Relaxed point defects in Cu3Al15TeS23 (P1)

Each is one defect in a periodic cell, named by the atoms that it adds and removes. Nearby atoms may have rearranged, and its site needn't be the most stable one. Unless it was free, the lattice is the bulk crystal's, which may come from another functional.

Al in place of one Te atom (Al31Cu6S46Te, charge +2, atomic moments summing to 0.4 μB), relaxed in r2SCAN+rVV10:
84
Lattice="-5.2753 0.0019 10.441 -7.8166 7.8865 -5.1893 -7.8641 -7.9258 -5.2029" pbc="T T T"
S -11.806 -3.897 -6.504
S -14.457 -1.29 -6.528
S -11.74 1.317 -6.516
Al -10.471 -5.277 -5.174
Al -13.116 -2.573 -5.189
Al -13.117 2.592 -5.202
Al -10.458 5.215 -5.163
Al -15.856 -0.05 -5.15
Al -10.351 -0.004 -5.142
Cu -7.874 2.63 -5.116
S -9.099 -4.111 -3.887
S -11.792 -1.303 -3.866
S -14.419 1.271 -3.897
S -11.822 3.895 -3.86
S -17.01 -1.363 -3.765
S -6.458 -1.354 -3.85
S -9.228 1.322 -3.784
S -6.506 4.011 -3.822
S -9.376 6.539 -3.718
Al -7.888 -0.094 -2.677
Al -7.969 -5.547 -2.617
Al -18.271 0.072 -2.638
Al -7.939 5.206 -2.604
Al -13.063 0.049 -2.515
S -9.186 -1.45 -1.46
S -6.588 -4.096 -1.418
S -6.524 1.333 -1.412
S -16.784 1.386 -1.424
S -9.305 -6.719 -1.304
S -11.799 -3.907 -1.339
S -14.401 -1.348 -1.274
S -3.954 -1.292 -1.31
S -11.789 1.361 -1.298
S -9.214 3.941 -1.329
S -14.397 3.965 -1.252
Al -7.973 -2.707 -0.12
Cu -10.585 -0.21 -0.103
Cu -0.561 -0.131 -0.051
Al -7.872 2.691 -0.104
Cu -10.515 -5.279 0.044
Al -15.644 0.046 0.006
Al -5.315 0.029 -0.031
Al -13.021 -2.673 0.057
Al -12.989 2.65 0.072
Cu -10.508 5.28 0.053
Al -19.342 0.626 1.023
S -6.571 -1.394 1.218
S -9.091 -3.977 1.324
S -4.008 1.341 1.318
S -6.57 4.036 1.29
S -11.875 -6.555 1.409
S -14.523 -3.897 1.355
S -11.871 -1.381 1.412
S -17.078 -1.177 1.375
S -14.38 1.324 1.389
S -11.893 4.023 1.43
Te -9.027 1.104 1.48
Al -10.499 -2.733 2.548
Al -5.255 -2.578 2.651
Al -10.652 2.643 2.681
Al -15.631 2.705 2.722
Al -5.259 2.739 2.651
Al -15.698 -2.521 2.753
S -11.754 -4.057 3.871
S -9.21 -1.346 3.929
S -3.998 -1.239 3.881
S -11.897 1.298 3.944
S -9.259 4.054 3.945
S -14.375 -1.279 3.967
S -6.557 1.402 3.984
S -14.39 4.048 3.956
S -11.67 6.997 4.279
Al -10.311 -5.184 5.094
Al -7.861 -2.57 5.248
Al -10.638 -0.02 5.198
Al -7.958 2.7 5.24
Cu -13.039 -2.718 5.254
Al -5.179 0.039 5.263
Al -10.562 5.295 5.323
S -9.264 1.349 6.509
S -9.154 -3.894 6.579
S -6.57 -1.26 6.59
Al -7.932 0.079 7.838
S -6.642 1.445 9.039

Al in place of one Te atom (Al31Cu6S46Te, charge -2, atomic moments summing to 0.4 μB), loosely relaxed in r2SCAN+rVV10:
84
Lattice="-5.2753 0.0019 10.441 -7.8166 7.8865 -5.1893 -7.8641 -7.9258 -5.2029" pbc="T T T"
Al -13.907 0.983 -8.781
S -11.694 -3.962 -6.468
S -14.326 -1.299 -6.525
S -11.689 1.439 -6.366
Al -13.014 -2.596 -5.199
Al -15.778 -0.019 -5.212
Al -10.344 -5.311 -5.131
Cu -7.888 -2.654 -5.132
Al -10.351 0.012 -5.136
Cu -7.845 2.642 -5.098
Al -13.096 2.681 -5.091
Al -10.33 5.326 -5.107
S -16.877 -1.466 -3.932
S -11.751 -1.294 -3.859
S -6.461 -1.338 -3.853
S -14.397 1.278 -3.873
S -9.042 6.692 -3.92
S -9.123 -4.072 -3.791
S -9.182 1.304 -3.769
S -11.746 4.005 -3.79
S -6.424 3.956 -3.832
Al -18.244 -0.242 -2.691
Al -7.799 5.29 -2.697
Al -7.859 -0.097 -2.648
Al -7.777 -5.433 -2.53
Al -13.137 -0.055 -2.462
S -17.059 1.325 -1.547
S -9.156 -1.416 -1.404
S -6.467 1.309 -1.387
S -9.095 3.979 -1.434
S -9.232 -6.614 -1.262
S -11.761 -3.943 -1.29
S -14.443 -1.387 -1.326
S -3.942 -1.302 -1.267
S -11.875 1.376 -1.337
S -14.448 3.981 -1.259
S -6.554 -3.892 -1.207
Cu -10.632 -0.149 -0.152
Al -13.089 -2.603 -0.067
Cu -20.643 0.09 -0.115
Al -7.817 2.727 -0.144
Al -7.972 -2.616 0.025
Al -5.256 0.031 0.024
Cu -10.472 5.178 0.001
Cu -10.511 -5.295 0.112
Al -13.167 2.541 0.064
Al -16.851 0.812 0.666
S -14.399 -4.017 1.321
S -16.961 -1.478 1.285
S -11.904 -1.341 1.333
S -6.549 -1.298 1.342
S -11.922 3.906 1.32
S -6.475 3.987 1.263
S -11.809 -6.689 1.43
S -9.133 -3.921 1.384
Te -9.03 1.137 1.4
S -3.934 1.317 1.353
S -14.666 1.355 1.382
Al -10.595 -2.697 2.534
Al -15.626 -2.619 2.665
Al -5.243 -2.565 2.723
Al -10.663 2.628 2.653
Al -5.182 2.721 2.671
Al -15.711 2.879 2.719
S -11.729 6.389 3.746
S -11.959 -3.893 3.793
S -14.427 -1.257 3.929
S -9.259 -1.331 3.907
S -3.943 -1.246 3.906
S -11.919 1.287 3.915
S -6.519 1.355 3.948
S -9.209 3.936 3.897
S -14.371 4.065 4.005
Al -11.293 -5.859 4.577
Al -10.647 -0.011 5.182
Al -7.9 2.665 5.221
Al -10.541 5.258 5.228
Al -7.99 -2.628 5.286
Al -5.175 0.009 5.277
S -6.622 -1.271 6.539
S -9.238 1.32 6.489
S -9.245 -3.845 6.592
Al -7.921 0.058 7.858
S -6.627 1.346 9.075

Al in place of one Te atom (Al31Cu6S46Te, charge -4, atomic moments summing to 0.2 μB), loosely relaxed in r2SCAN+rVV10:
84
Lattice="-5.2753 0.0019 10.441 -7.8166 7.8865 -5.1893 -7.8641 -7.9258 -5.2029" pbc="T T T"
Al -13.952 0.752 -8.809
S -11.707 -3.932 -6.492
S -14.4 -1.355 -6.409
S -11.687 1.418 -6.38
Al -10.359 -5.296 -5.158
Cu -7.866 -2.665 -5.165
Al -13.021 -2.623 -5.157
Al -10.329 0.02 -5.163
Al -15.81 -0.017 -5.143
Al -13.106 2.643 -5.095
Cu -7.772 2.747 -5.075
Al -10.372 5.285 -5.109
S -16.935 -1.428 -3.873
S -11.71 -1.298 -3.88
S -6.453 -1.346 -3.871
S -9.075 -4.114 -3.819
S -14.397 1.277 -3.844
S -9.135 1.311 -3.806
S -11.77 3.965 -3.803
S -6.436 4.181 -3.827
S -9.21 6.64 -3.837
Al -7.838 -0.095 -2.667
Al -7.743 -5.55 -2.603
Al -18.304 -0.183 -2.619
Al -7.92 5.267 -2.615
Al -13.083 -0.059 -2.484
S -17.033 1.324 -1.48
S -14.375 -1.416 -1.392
S -9.127 -1.439 -1.437
S -6.463 1.314 -1.395
S -11.829 1.379 -1.368
S -9.159 3.922 -1.357
S -11.759 -3.97 -1.32
S -6.552 -3.965 -1.256
S -3.95 -1.313 -1.289
S -9.222 -6.615 -1.246
S -14.421 3.963 -1.245
Cu -10.611 -0.173 -0.191
Al -13.093 -2.65 -0.075
Al -7.829 2.684 -0.105
Al -7.939 -2.657 -0.016
Al -5.245 0.023 0.013
Cu -10.512 -5.293 0.103
Al -13.107 2.526 0.075
Cu -10.497 5.198 0.051
Al -18.996 -1.659 0.619
Al -16.807 0.723 0.746
S -16.693 -1.573 0.942
S -14.378 -4.057 1.319
S -11.892 -1.361 1.297
S -6.541 -1.326 1.307
S -3.925 1.317 1.33
S -11.89 3.876 1.35
S -6.482 3.951 1.283
S -11.823 -6.665 1.403
S -9.121 -3.919 1.367
Te -9.052 1.084 1.403
S -14.583 1.341 1.38
Al -10.575 -2.687 2.525
Al -15.64 -2.6 2.597
Al -5.246 -2.588 2.702
Al -10.57 2.67 2.733
Al -5.196 2.672 2.672
Al -15.709 2.839 2.659
S -11.77 6.332 3.656
S -11.93 -3.9 3.765
S -14.426 -1.274 3.905
S -9.239 -1.349 3.921
S -3.958 -1.267 3.904
S -11.897 1.312 3.94
S -6.519 1.314 3.947
S -9.163 3.943 3.877
S -14.41 4.042 3.985
Al -11.153 -5.728 4.785
Cu -12.777 -7.707 4.872
Al -10.627 0.004 5.186
Al -7.932 2.696 5.153
Al -7.974 -2.667 5.301
Al -5.177 0 5.279
S -9.283 -3.9 6.546
S -6.632 -1.281 6.539
S -9.231 1.324 6.479
Al -7.928 0.062 7.838
S -6.65 1.362 9.056

Al in place of one Cu atom (Al31Cu5S46Te2, charge +2), loosely relaxed in r2SCAN+rVV10:
84
Lattice="-5.2753 0.0019 10.441 -7.8166 7.8865 -5.1893 -7.8641 -7.9258 -5.2029" pbc="T T T"
Te -14.23 1.099 -8.955
S -11.788 -3.939 -6.508
S -14.428 -1.349 -6.491
S -11.746 1.342 -6.446
Al -10.405 -5.291 -5.173
Cu -7.855 -2.685 -5.186
Al -13.087 -2.617 -5.179
Al -15.858 -0.012 -5.205
Al -10.409 -0.041 -5.186
Al -13.163 2.653 -5.186
Al -7.856 2.636 -5.131
Al -10.453 5.274 -5.117
S -11.793 -1.29 -3.851
S -6.481 -1.345 -3.868
S -14.455 1.308 -3.906
S -6.53 3.978 -3.865
S -9.278 -3.928 -3.849
S -16.948 -1.373 -3.834
S -9.153 1.312 -3.82
S -11.811 3.925 -3.849
S -9.237 6.576 -3.844
Al -18.347 -0.102 -2.642
Al -7.806 -0.113 -2.582
Al -7.957 5.27 -2.573
Al -8.041 -5.263 -2.547
Al -13.124 0.057 -2.542
S -9.186 -1.392 -1.419
S -16.968 1.297 -1.368
S -6.471 1.334 -1.373
S -11.817 1.375 -1.36
S -9.188 3.896 -1.362
S -9.297 -6.62 -1.302
S -11.79 -3.894 -1.308
S -6.609 -3.905 -1.304
S -14.434 -1.335 -1.289
S -3.946 -1.32 -1.314
S -14.424 3.963 -1.282
Cu -10.639 -0.157 -0.124
Al -7.839 2.705 -0.076
Al -13.05 -2.664 0.042
Al -7.986 -2.608 0.003
Al -15.751 -0.007 0.004
Al -5.243 0.027 0.017
Al -13.034 2.626 0.023
Cu -10.465 5.247 0.044
Cu -10.53 -5.263 0.094
S -6.549 -1.308 1.305
S -14.425 1.293 1.347
S -3.942 1.329 1.341
S -6.524 3.994 1.322
S -11.866 -6.597 1.433
S -14.434 -3.984 1.36
S -9.128 -3.919 1.373
S -17.032 -1.344 1.352
S -11.917 -1.327 1.384
S -11.919 3.992 1.372
Te -9.049 1.096 1.462
Al -10.568 -2.689 2.542
Al -15.738 2.632 2.623
Al -10.591 2.722 2.609
Al -15.678 -2.609 2.693
Al -5.239 -2.562 2.685
Al -5.196 2.707 2.682
S -11.833 -3.97 3.845
S -11.791 6.484 3.813
S -14.419 -1.26 3.915
S -9.237 -1.314 3.92
S -3.945 -1.252 3.887
S -9.196 3.988 3.943
S -11.88 1.345 3.961
S -6.523 1.345 3.961
S -14.429 3.948 3.955
Al -10.515 -5.21 5.095
Al -7.888 -2.575 5.227
Al -7.883 2.65 5.234
Al -10.543 5.333 5.195
Al -10.572 -0.033 5.258
Al -5.139 0.018 5.277
S -9.194 -3.895 6.53
S -9.225 1.338 6.528
S -6.593 -1.283 6.564
Al -7.872 0.073 7.886
S -6.597 1.398 9.077
Cu -5.394 -0.129 10.298

One interstitial Cu atom (Al60Cu13S92Te4, charge +1), relaxed in r2SCAN+rVV10:
169
Lattice="0.0475 15.8122 0.0137 -13.092 7.8883 5.2518 2.5413 -7.8846 15.6303" pbc="T T T"
Cu -0.04 10.618 0.107
S -1.403 3.98 1.365
S -1.324 9.23 1.42
S -1.385 14.492 1.369
Al -0.002 7.838 2.577
Al -0.034 13.156 2.555
Al -0.16 2.655 2.677
Al -5.248 7.976 2.68
Al -5.162 13.237 2.703
Al -5.168 18.523 2.69
S -1.308 6.506 3.793
S -9.099 9.222 3.837
S -1.309 11.854 3.828
S -1.427 1.308 3.917
S -3.939 4.026 3.893
S -6.573 6.59 3.924
S -3.95 9.295 3.86
S -6.538 11.887 3.935
S -9.172 14.493 3.945
S -3.891 14.559 3.919
S -6.484 17.166 3.984
S -9.166 19.797 3.965
Cu -2.751 7.759 5.083
Al -10.453 10.596 5.117
Al 0.015 10.63 5.09
Al -0.162 0.015 5.187
Al -0.111 5.311 5.216
Al -7.872 7.935 5.229
Cu -2.667 2.67 5.301
Al -5.193 5.256 5.252
Al -5.155 10.539 5.261
Cu -13.029 13.092 5.308
Al -7.828 13.219 5.259
Cu -2.584 13.156 5.259
Al -10.55 15.789 5.263
Al -5.1 15.828 5.291
Al -7.861 18.472 5.254
Al -10.541 21.117 5.261
S -9.152 6.593 6.543
S -9.144 11.898 6.532
S -9.185 17.143 6.541
S -1.26 -1.328 6.568
S -4 1.324 6.635
S -6.59 3.947 6.568
S -1.262 4.002 6.586
S -4.048 6.589 6.578
S -6.572 9.241 6.567
S -4.019 11.894 6.584
S -11.704 14.468 6.602
S -6.543 14.537 6.577
S -11.692 19.799 6.628
Te -11.647 9.018 6.678
Te -1.167 9.041 6.65
Al -2.672 -0.075 7.756
Al -2.694 5.25 7.754
Al -7.825 5.338 7.908
Al -7.833 10.613 7.903
Al -2.78 10.565 7.886
Al -7.845 15.875 7.903
S -1.285 1.344 9.015
S -3.972 3.955 9.036
S -3.922 14.416 9.024
S 1.25 -1.282 9.109
S -9.197 3.988 9.143
S 1.274 4.013 9.107
S -1.367 6.61 9.125
S -6.558 6.662 9.126
S -4.038 9.222 9.143
S -6.551 11.932 9.116
S -1.343 11.913 9.139
S -9.185 14.501 9.148
S -11.71 17.137 9.065
S -6.564 17.204 9.089
S -11.844 6.589 9.157
S -9.15 9.259 9.198
S 1.336 9.278 9.169
S -11.823 11.897 9.168
Al -2.658 2.72 10.29
Cu -5.368 15.664 10.313
Al -0.093 0.031 10.386
Al -0.031 5.354 10.426
Al -2.774 7.926 10.411
Al -0.064 10.571 10.424
Al -2.736 13.206 10.432
Al -7.819 2.642 10.47
Al -10.505 5.322 10.455
Cu -5.249 5.26 10.46
Al -7.764 7.928 10.503
Al -10.533 10.567 10.46
Cu -5.281 10.58 10.528
Al -7.806 13.159 10.472
Al -10.485 15.844 10.453
S -1.344 -1.296 11.734
S 1.217 1.38 11.727
S -1.329 4.01 11.706
S -11.855 9.238 11.744
S -1.369 9.252 11.72
S 1.228 -3.949 11.758
S -6.673 3.989 11.794
S -9.21 6.63 11.788
S -3.873 6.58 11.786
S 1.267 6.648 11.759
S -9.203 11.853 11.789
S -3.875 11.907 11.818
S -11.771 14.503 11.764
S -6.663 14.488 11.806
S -9.183 17.148 11.792
S -11.757 19.81 11.761
Te -3.827 1.137 11.865
S -6.61 9.23 11.864
Al -5.271 7.839 12.982
Al -5.312 13.151 12.984
Al -0.045 -2.586 13.069
Al -5.439 2.661 13.1
Al -0.049 2.762 13.105
Al -10.514 7.981 13.081
Al -0.034 7.994 13.079
Al -10.439 13.25 13.115
Al -10.447 18.521 13.117
S -6.571 6.501 14.223
S -1.382 -3.903 14.346
S -4.032 -1.302 14.345
S -6.699 1.31 14.349
S -9.213 4.028 14.328
S 1.261 4.054 14.305
S -1.364 6.615 14.337
S -3.891 9.245 14.251
S -9.232 9.295 14.297
S 1.25 9.315 14.279
S -6.583 11.851 14.275
S 1.219 -1.289 14.376
S -1.334 1.372 14.385
S -3.997 4.001 14.351
S -9.174 14.558 14.355
Cu -7.979 7.795 15.479
Cu 2.451 7.776 15.5
Al -5.247 10.626 15.519
Al -2.698 -2.56 15.649
Al -5.441 0.018 15.627
Al -5.365 5.316 15.644
Al -2.671 7.953 15.64
Al 0 -5.261 15.671
Al 0.012 0.065 15.734
Cu -7.945 2.661 15.733
Al -2.727 2.681 15.666
Al -10.506 5.228 15.657
Al 0.004 5.285 15.673
Al -10.418 10.585 15.657
Cu -7.862 13.161 15.693
Al -10.379 15.831 15.73
S -4.037 1.339 16.936
S -3.942 11.915 16.947
S -6.542 -1.328 17.006
S -1.399 -1.26 16.988
S -6.533 4.004 17.005
S -1.387 3.967 16.983
S -9.261 6.551 16.962
S -3.945 6.604 16.959
S -1.373 9.258 16.983
S -9.305 11.905 17.028
S -9.274 1.324 17.074
Te -6.437 9.039 17.097
Al -7.942 -0.068 18.207
Al -7.924 5.217 18.23
Cu -10.535 7.892 18.294
Al -8.018 10.605 18.297
S -9.239 3.943 19.477
S -9.195 14.414 19.462
S -9.28 9.258 19.624

One Cu vacancy (Al60Cu11S92Te4, charge -1), relaxed in r2SCAN+rVV10:
167
Lattice="0.0475 15.8122 0.0137 -13.092 7.8883 5.2518 2.5413 -7.8846 15.6303" pbc="T T T"
Cu 0.018 5.241 0.016
Cu 0.004 10.589 0.086
S -1.417 3.997 1.36
S -1.333 9.228 1.412
S -1.383 14.5 1.373
Al -0.002 7.835 2.542
Al -0.06 13.157 2.505
Al -0.137 2.626 2.597
Al -5.246 7.976 2.659
Al -5.155 13.241 2.684
Al -5.172 18.522 2.674
S -1.301 6.513 3.791
S -9.089 9.228 3.825
S -1.298 11.847 3.828
S -1.411 1.331 3.911
S -3.947 4.023 3.891
S -6.569 6.604 3.924
S -3.963 9.294 3.861
S -6.531 11.899 3.93
S -9.18 14.492 3.939
S -3.896 14.56 3.918
S -6.48 17.169 3.985
S -9.153 19.793 3.961
Cu -2.751 7.761 5.077
Al -10.496 10.559 5.121
Al 0.023 10.624 5.082
Al -0.159 0.017 5.164
Al -5.2 5.256 5.245
Al -0.102 5.298 5.192
Al -7.89 7.94 5.224
Al -7.854 13.218 5.244
Cu -2.58 13.152 5.247
Al -10.587 15.811 5.222
Al -10.558 21.124 5.23
Cu -2.667 2.669 5.294
Al -5.165 10.546 5.258
Al -5.108 15.824 5.288
Al -7.869 18.469 5.251
S -9.153 6.588 6.54
Te -11.769 8.946 6.536
S -9.162 11.891 6.517
S -9.187 17.137 6.531
S -1.261 -1.322 6.553
S -3.998 1.317 6.63
S -6.586 3.945 6.566
S -1.259 4.005 6.575
S -4.045 6.582 6.573
S -6.574 9.238 6.56
S -4.014 11.891 6.58
S -11.698 14.466 6.59
S -6.551 14.526 6.57
S -11.679 19.798 6.625
Te -1.165 9.038 6.651
Al -2.662 -0.073 7.756
Al -2.686 5.249 7.75
Al -7.831 5.338 7.894
Al -7.854 10.611 7.877
Al -2.777 10.565 7.887
Al -7.853 15.874 7.882
S -1.279 1.337 9.017
S -3.959 3.952 9.035
S -3.913 14.412 9.018
S 1.252 -1.286 9.105
S -9.197 3.991 9.145
S 1.28 4.011 9.127
S -11.853 6.578 9.144
S -1.367 6.603 9.13
S -6.564 6.656 9.124
S -4.035 9.216 9.137
S -11.827 11.881 9.143
S -6.572 11.916 9.111
S -1.341 11.905 9.139
S -9.181 14.503 9.147
S -11.71 17.127 9.06
S -6.575 17.193 9.088
S -9.164 9.252 9.173
S 1.346 9.281 9.182
Al -2.634 2.722 10.292
Cu -5.364 15.658 10.307
Al -0.056 0.05 10.408
Al -10.517 5.328 10.449
Al -0.022 5.356 10.443
Al -2.766 7.931 10.414
Al -10.544 10.559 10.442
Al -0.052 10.58 10.444
Al -2.714 13.217 10.434
Al -10.491 15.838 10.45
Al -7.824 2.641 10.465
Cu -5.247 5.257 10.451
Al -7.778 7.93 10.49
Cu -5.283 10.576 10.519
Al -7.815 13.152 10.47
S 1.229 -3.937 11.75
S -1.331 -1.298 11.72
S 1.24 1.357 11.749
S -1.324 4.013 11.715
S -11.854 9.234 11.734
S -1.371 9.251 11.715
S -6.67 3.985 11.786
S -9.215 6.634 11.779
S -3.882 6.586 11.78
S 1.259 6.664 11.773
S -9.213 11.845 11.78
S -3.878 11.912 11.799
S -11.767 14.487 11.758
S -6.664 14.483 11.795
S -9.185 17.144 11.786
S -11.755 19.802 11.757
Te -3.824 1.135 11.852
S -6.618 9.228 11.85
Al -5.28 7.843 12.985
Al -5.306 13.153 12.979
Al -0.013 -2.557 13.094
Al -5.428 2.66 13.09
Al -0.016 2.735 13.091
Al -10.519 7.981 13.093
Al -0.022 8.033 13.118
Al -10.443 13.236 13.128
Al -10.445 18.52 13.123
S -6.574 6.512 14.23
S -1.39 -3.885 14.333
S -4.027 -1.299 14.33
S 1.252 -1.228 14.311
S -6.692 1.317 14.337
S -9.217 4.024 14.33
S -4.006 4.005 14.347
S 1.257 4.045 14.31
S -1.359 6.619 14.338
S -3.894 9.24 14.25
S -9.235 9.297 14.297
S 1.249 9.342 14.277
S -6.575 11.854 14.264
S -1.331 1.377 14.384
S -9.178 14.556 14.354
Cu -8.027 7.76 15.514
Al -5.25 10.626 15.523
Al 0.021 -5.248 15.633
Al -2.691 -2.555 15.64
Al -5.432 0.023 15.614
Al -2.655 7.957 15.64
Al 0.049 0.04 15.691
Cu -7.937 2.665 15.731
Al -2.714 2.684 15.651
Al -10.472 5.256 15.686
Al -5.376 5.318 15.65
Al 0.041 5.305 15.69
Al -10.433 10.548 15.699
Cu -7.856 13.16 15.692
Al -10.371 15.825 15.75
S -4.036 1.35 16.925
S -3.941 11.925 16.941
S -6.522 -1.323 16.985
S -1.398 -1.25 16.973
S -6.534 4.011 17.015
S -1.389 3.97 16.971
S -9.317 6.582 17.01
S -3.944 6.611 16.951
S -1.369 9.277 16.971
S -9.289 11.898 17.021
S -9.24 1.308 17.07
Te -6.446 9.045 17.086
Al -7.937 -0.108 18.231
Al -7.964 5.247 18.199
Al -8.045 10.582 18.336
S -9.23 3.959 19.481
S -9.182 14.435 19.48
S -9.303 9.225 19.582
